Fr4MgP2 (R-3m)

Fr4MgP2 was built from Fr4CdP2 (R-3m; itself a constructed crystal) by replacing Cd by Mg.

How was it computed?
The geometry is from r2SCAN (our DFT code, 500 eV cutoff) under symmetry constraints. Values from the hybrid HSE06 (our DFT code), PBEsol (our DFT code) and the machine-learned potential PET-MAD-S 1.6 follow a separate relaxation.

Computing times, on virtual CPUs of a shared AMD EPYC server
Method | k-points | One run
r2SCAN (our DFT code) | 7×7×7 | 1.9 min on 1 CPU
PBEsol (our DFT code) | 7×7×7 | 79 s on 1 CPU
TASK (VASP) | 7×7×7 | not given
r2SCAN+SOC (our DFT code) | 7×7×7 | 66 s on 4 CPUs
HSE06 (our DFT code) | 7×7×7 | 59 s on 16 CPUs
PET-MAD-S 1.6 | n/a | under 1 s on 1 CPU
One run is the wall time to compute the 7-atom cell from scratch, at fixed geometry with those k-points, plus any analysis of its bands, orbitals and charges, which differs between methods.

The formation energy's elemental references include orthorhombic P.

Where are the atoms?
The crystal is trigonal (R-3m). Its primitive cell in extended XYZ format, in Å:
7
Lattice="3.1998 5.5421 0 -3.1998 5.5421 0 0 -3.6948 9.5708" pbc="T T T"
P 0 0 2.381
P 0 7.39 7.19
Mg 0 0 0
Fr 0 0 6.003
Fr 0 7.39 3.568
Fr 0 3.695 1.505
Fr 0 3.695 8.066

What does the calculation predict?
Property | Method and value
Band gap (eV) | r2SCAN gives 0.43, HSE06 gives 0.67, PBEsol gives 0.13
Formation energy (eV/atom) | r2SCAN gives −0.392, HSE06 gives −0.281, PBEsol gives −0.254, PET-MAD-S 1.6 gives −0.378
Volume per atom (Å³) | r2SCAN gives 48.49, HSE06 gives 48.30, PBEsol gives 45.48, PET-MAD-S 1.6 gives 46.86
Bulk modulus (GPa) | r2SCAN gives 12, PBEsol gives 13, PET-MAD-S 1.6 gives 15
Harmonic-mean electron mass (m_e) | r2SCAN gives 0.206, HSE06 gives 0.206
Harmonic-mean hole mass (m_e) | r2SCAN gives 1.35, HSE06 gives 1.28
Shear modulus (GPa) | r2SCAN gives 5, PBEsol gives 6, PET-MAD-S 1.6 gives 5

In r2SCAN the gap is indirect; the valence edge is mainly P p; the conduction edge is mainly Fr s. TASK in the program VASP disagrees on the band gap, giving 1.89 eV.

What is known of its stability?
At 0 K, PBEsol finds no imaginary vibration at the zone centre.